Relaxed surfaces of Y5CS4 (I4/m)

Miller indices refer to the conventional cell with roughly a = 8.5 Å, c = 5.4 Å. A slab's termination, or an adsorbate's site, needn't be the most stable one. Unless it was free, the lattice is the bulk crystal's, which may come from another functional.

A (001) slab (4 C, 16 S and 20 Y atoms), relaxed in PBEsol:
40
Lattice="8.5264 0 0 0 8.5264 0 0 0 23.3969" pbc="T T F"
S 3.437 1.687 7.499
S 6.839 3.437 7.499
S 1.687 5.089 7.499
S 5.089 6.839 7.499
Y 6.205 0.783 7.79
Y 0.783 2.322 7.79
Y 7.744 6.205 7.79
Y 2.322 7.744 7.79
C 0 0 7.877
Y 4.263 4.263 7.938
C 4.263 4.263 10.293
S 5.94 0.797 10.365
Y 3.446 1.887 10.354
S 0.797 2.586 10.365
Y 6.639 3.446 10.354
Y 1.887 5.081 10.354
S 7.73 5.94 10.365
Y 5.081 6.639 10.354
S 2.586 7.73 10.365
Y 0 0 10.452
Y 4.263 4.263 12.945
Y 6.15 0.817 13.043
S 3.466 1.677 13.032
Y 0.817 2.376 13.043
S 6.849 3.466 13.032
S 1.677 5.06 13.032
Y 7.709 6.15 13.043
S 5.06 6.849 13.032
Y 2.376 7.709 13.043
C 0 0 13.104
Y 0 0 15.459
C 4.263 4.263 15.52
Y 3.481 1.941 15.607
Y 6.585 3.481 15.607
Y 1.941 5.046 15.607
Y 5.046 6.585 15.607
S 5.95 0.826 15.898
S 0.826 2.576 15.898
S 7.701 5.95 15.898
S 2.576 7.701 15.898

A (001) slab with S8Y10 beyond the crystal's formula (6 C, 32 S and 40 Y atoms), relaxed in PBEsol:
78
Lattice="8.5264 0 0 0 17.0527 0 0 0 23.3969" pbc="T T F"
S 3.431 1.68 7.495
S 6.819 3.391 7.494
S 1.676 5.078 7.493
S 5.129 6.828 7.492
S 3.396 10.221 7.489
S 6.847 11.969 7.491
S 1.704 13.656 7.489
S 5.086 15.369 7.49
Y 6.207 0.765 7.795
Y 0.785 2.333 7.792
Y 7.655 5.935 7.779
Y 2.577 7.643 7.773
Y 5.943 9.406 7.768
Y 0.868 11.106 7.774
Y 7.733 14.716 7.794
Y 2.314 16.281 7.789
C 0.001 0 7.894
Y 4.245 4.268 7.938
Y 4.278 12.781 7.938
Y 6.64 3.455 10.348
C 4.257 4.254 10.318
Y 5.06 6.647 10.335
Y 3.456 10.409 10.334
Y 6.642 11.974 10.343
C 4.267 12.797 10.316
Y 1.892 13.581 10.34
Y 5.087 15.155 10.35
S 5.937 0.797 10.372
Y 3.447 1.889 10.357
S 0.795 2.586 10.371
Y 1.878 5.089 10.351
S 7.721 5.952 10.363
S 2.575 7.736 10.363
S 5.955 9.323 10.356
S 0.798 11.096 10.362
S 7.737 14.462 10.372
S 2.586 16.245 10.366
Y 8.52 17.05 10.465
Y 0.005 8.523 10.616
Y 4.258 4.266 12.781
Y 4.27 12.792 12.932
S 3.465 1.694 13.035
S 6.835 3.467 13.04
S 1.689 5.053 13.034
S 5.068 6.837 13.034
Y 2.385 7.7 13.046
Y 6.149 9.335 13.049
S 3.468 10.204 13.026
Y 0.816 10.9 13.04
S 6.853 11.992 13.025
S 1.677 13.598 13.031
Y 7.703 14.687 13.047
S 5.053 15.38 13.025
Y 6.148 0.815 13.054
Y 0.807 2.38 13.063
Y 7.729 6.143 13.062
C 0.006 8.536 13.078
Y 2.371 16.261 13.057
C 8.523 17.046 13.081
Y 8.512 0.009 15.458
Y 0.018 8.522 15.459
C 4.262 12.789 15.502
Y 3.395 1.683 15.623
Y 6.846 3.383 15.629
Y 1.686 5.147 15.624
Y 5.134 6.855 15.618
Y 3.478 10.457 15.605
Y 6.583 12.025 15.602
Y 1.949 13.561 15.608
Y 5.056 15.126 15.603
S 5.943 0.821 15.906
S 0.867 2.569 15.908
S 7.66 5.962 15.905
S 2.587 7.712 15.904
S 5.971 9.398 15.903
S 0.832 11.109 15.902
S 7.703 14.473 15.907
S 2.559 16.186 15.908

A (001) slab with S8Y10 beyond the crystal's formula (2 C, 16 S and 20 Y atoms), relaxed in PBEsol:
38
Lattice="8.5264 0 0 0 8.5264 0 0 0 23.3969" pbc="T T F"
S 5.953 0.864 7.482
S 0.864 2.574 7.482
S 7.662 5.953 7.482
S 2.574 7.662 7.482
Y 3.386 1.682 7.772
Y 6.844 3.386 7.772
Y 1.682 5.14 7.772
Y 5.14 6.844 7.772
Y 0 0 7.919
C 0 0 10.324
Y 6.144 0.806 10.333
Y 0.806 2.383 10.333
Y 7.721 6.144 10.333
Y 2.383 7.721 10.333
S 3.464 1.691 10.365
S 6.835 3.464 10.365
S 1.691 5.062 10.365
S 5.062 6.835 10.365
Y 4.263 4.263 10.639
Y 0 0 12.758
S 5.954 0.799 13.032
S 0.799 2.572 13.032
S 7.728 5.954 13.032
S 2.572 7.728 13.032
Y 3.458 1.881 13.064
Y 6.646 3.458 13.064
C 4.263 4.263 13.073
Y 1.881 5.069 13.064
Y 5.069 6.646 13.064
Y 4.263 4.263 15.477
Y 5.945 0.877 15.624
Y 0.877 2.581 15.624
Y 7.65 5.945 15.624
Y 2.581 7.65 15.624
S 3.399 1.69 15.915
S 6.837 3.399 15.915
S 1.69 5.127 15.915
S 5.127 6.837 15.915

A (001) slab with CS2Y5 beyond the crystal's formula (8 C, 30 S and 40 Y atoms), relaxed in PBEsol:
78
Lattice="8.5264 0 0 0 17.0527 0 0 0 23.3969" pbc="T T F"
S 3.432 1.705 7.503
S 1.664 5.077 7.507
S 5.112 6.82 7.48
S 3.442 10.216 7.502
S 6.843 11.966 7.497
S 1.69 13.619 7.504
S 5.093 15.372 7.516
Y 6.205 0.77 7.776
Y 0.773 2.321 7.775
Y 7.77 6.265 7.776
Y 2.37 7.732 7.802
Y 6.184 9.317 7.798
Y 0.787 10.839 7.788
Y 7.752 14.726 7.788
Y 2.338 16.277 7.79
C 8.511 0.007 7.864
Y 4.251 4.268 7.946
C 0.001 8.53 7.883
Y 4.263 12.791 7.942
Y 3.436 1.894 10.349
C 4.257 4.258 10.299
Y 1.876 5.087 10.349
Y 5.077 6.644 10.346
C 4.264 12.785 10.302
S 5.935 0.792 10.362
S 0.789 2.592 10.358
Y 6.619 3.456 10.356
S 7.728 5.951 10.364
S 2.592 7.734 10.376
Y 0.011 8.522 10.449
S 5.949 9.328 10.382
Y 3.453 10.413 10.359
S 0.802 11.115 10.365
Y 6.64 11.977 10.354
Y 1.893 13.613 10.357
S 7.73 14.47 10.362
Y 5.078 15.172 10.36
S 2.586 16.261 10.364
Y 0 0.004 10.452
Y 4.252 4.267 12.948
Y 4.263 12.785 12.944
Y 6.149 0.812 13.042
S 3.461 1.675 13.032
Y 0.811 2.377 13.038
S 6.84 3.461 13.014
S 1.671 5.055 13.021
S 5.062 6.838 13.033
Y 2.387 7.702 13.048
Y 6.171 9.333 13.041
S 3.474 10.197 13.039
Y 0.827 10.895 13.048
S 6.854 11.998 13.035
S 1.677 13.581 13.033
Y 7.712 14.67 13.037
S 5.06 15.372 13.035
Y 2.37 16.229 13.04
C 8.525 0.004 13.095
Y 7.713 6.146 13.051
C 0.006 8.532 13.098
Y 0 -0.002 15.455
C 4.262 4.259 15.514
Y 0.012 8.521 15.451
C 4.279 12.782 15.533
Y 3.477 1.951 15.609
Y 6.606 3.472 15.598
Y 1.893 5.057 15.595
Y 5.019 6.524 15.621
Y 3.49 10.468 15.622
Y 6.584 12.019 15.621
Y 1.925 13.566 15.607
Y 5.037 15.116 15.609
S 5.947 0.824 15.9
S 0.822 2.574 15.895
S 7.678 5.969 15.916
S 2.599 7.712 15.89
S 0.831 11.085 15.894
S 7.697 14.47 15.881
S 2.573 16.224 15.893

A (001) slab with CS4Y3 beyond the crystal's formula (8 C, 32 S and 38 Y atoms), relaxed in PBEsol:
78
Lattice="8.5264 0 0 0 17.0527 0 0 0 23.3969" pbc="T T F"
S 3.648 1.641 7.545
S 1.724 5.227 7.533
S 5.093 6.853 7.512
S 3.441 10.25 7.505
S 6.83 11.925 7.509
S 1.715 13.649 7.518
S 5.093 15.389 7.512
S 6.828 3.518 7.558
Y 6.427 0.818 7.701
Y 2.16 16.418 7.714
Y 7.77 6.209 7.768
Y 2.329 7.811 7.794
Y 6.189 9.313 7.82
Y 0.782 10.879 7.828
Y 7.7 14.591 7.813
Y 4.252 4.254 7.88
C 0.003 8.551 7.896
Y 4.271 12.796 7.932
C 8.433 16.716 8
S 5.953 0.814 10.308
Y 3.443 1.894 10.282
S 0.814 2.578 10.3
Y 6.676 3.468 10.31
C 4.257 4.264 10.252
Y 1.864 5.051 10.31
Y 5.063 6.642 10.343
C 4.256 12.808 10.31
Y 5.072 15.16 10.325
S 2.583 16.256 10.313
Y 8.525 -0.001 10.414
S 7.725 5.965 10.359
S 2.58 7.733 10.389
Y 0.001 8.543 10.449
S 5.932 9.315 10.406
Y 3.46 10.432 10.36
S 0.801 11.116 10.426
Y 6.617 11.954 10.358
Y 1.9 13.594 10.359
S 7.721 14.425 10.41
Y 4.263 4.247 12.948
Y 6.172 0.836 13.039
S 3.462 1.673 12.971
Y 0.803 2.358 13.037
S 6.858 3.475 12.991
S 1.683 5.057 13.008
S 5.065 6.824 13.037
Y 4.265 12.791 12.983
S 5.069 15.417 12.987
Y 2.363 16.249 13.038
Y 7.726 6.148 13.054
Y 2.399 7.739 13.086
C 0.006 8.525 13.145
Y 6.114 9.321 13.087
S 3.449 10.211 13.097
Y 0.821 10.896 13.115
S 6.836 11.976 13.089
S 1.68 13.587 13.084
Y 7.718 14.682 13.072
C 0.007 17.034 13.087
C 4.356 13.126 15.397
C 4.261 4.239 15.501
Y 0.011 8.535 15.516
Y 8.519 17.046 15.465
Y 3.481 1.91 15.569
Y 6.601 3.477 15.576
Y 1.935 4.978 15.603
Y 5.02 6.581 15.629
Y 5.089 15.251 15.584
Y 6.362 11.972 15.696
Y 2.103 13.425 15.683
S 5.962 9.271 15.839
S 5.96 0.865 15.888
S 0.823 2.54 15.892
S 7.697 5.936 15.885
S 2.539 7.562 15.864
S 0.615 11.149 15.852
S 7.696 14.454 15.885
S 2.548 16.194 15.879

A (001) slab with S24Y30 beyond the crystal's formula (4 C, 40 S and 50 Y atoms), relaxed in PBEsol:
94
Lattice="8.5264 0 0 0 17.0527 0 0 0 26.0958" pbc="T T F"
S 7.663 5.956 7.443
S 2.575 7.663 7.439
S 5.951 9.389 7.439
S 0.864 11.097 7.443
S 5.951 0.863 7.46
S 0.866 2.577 7.458
S 7.66 14.476 7.458
S 2.576 16.19 7.46
Y 3.384 1.68 7.746
Y 6.854 3.403 7.741
Y 1.672 13.65 7.741
Y 5.142 15.372 7.746
Y 1.666 5.161 7.768
Y 5.142 6.86 7.761
Y 0 8.526 7.836
Y 3.384 10.193 7.761
Y 6.861 11.892 7.768
Y 0 0 7.9
C 0 0 10.32
Y 6.15 0.809 10.289
Y 0.811 2.405 10.286
Y 7.658 5.97 10.274
Y 2.574 7.647 10.273
Y 5.953 9.406 10.273
Y 0.868 11.083 10.274
Y 7.716 14.648 10.286
Y 2.376 16.243 10.289
S 3.467 1.68 10.356
S 6.826 3.421 10.355
S 1.672 5.06 10.387
S 5.116 6.845 10.383
S 3.41 10.208 10.383
S 6.854 11.993 10.387
S 1.7 13.632 10.355
S 5.06 15.373 10.356
Y 4.26 4.291 10.547
Y 4.267 12.762 10.547
Y 0 0 12.733
Y 3.465 1.886 13.047
Y 6.644 3.467 13.033
C 4.263 4.263 13.048
S 7.722 5.971 13.044
Y 5.061 6.641 13.049
S 2.557 7.721 13.04
S 5.97 9.332 13.04
Y 3.465 10.412 13.049
S 0.804 11.082 13.044
C 4.263 12.79 13.048
Y 1.882 13.586 13.033
Y 5.061 15.167 13.047
S 5.97 0.806 13.055
S 0.804 2.556 13.052
Y 1.882 5.06 13.063
Y 6.644 11.993 13.063
S 7.722 14.497 13.052
S 2.557 16.247 13.055
Y 0 8.526 13.363
Y 4.267 4.236 15.549
Y 4.26 12.817 15.549
S 3.41 1.681 15.713
S 6.854 3.466 15.709
S 1.7 5.105 15.741
S 5.06 6.846 15.74
S 3.467 10.206 15.74
S 6.826 11.948 15.741
S 1.672 13.587 15.709
S 5.116 15.371 15.713
Y 5.953 0.88 15.822
Y 0.868 2.557 15.822
Y 7.716 6.122 15.81
Y 2.376 7.717 15.807
C 0 8.526 15.776
Y 6.15 9.336 15.807
Y 0.811 10.931 15.81
Y 7.658 14.496 15.822
Y 2.574 16.173 15.822
Y 0 8.526 18.196
Y 0 0 18.26
Y 3.384 1.667 18.335
Y 6.861 3.366 18.328
Y 1.666 13.687 18.328
Y 5.142 15.386 18.335
Y 1.672 5.124 18.355
Y 5.142 6.846 18.35
Y 3.384 10.207 18.35
Y 6.854 11.929 18.355
S 7.66 5.95 18.638
S 2.576 7.664 18.636
S 5.951 9.389 18.636
S 0.866 11.103 18.638
S 5.951 0.863 18.657
S 0.864 2.57 18.653
S 7.663 14.482 18.653
S 2.575 16.19 18.657
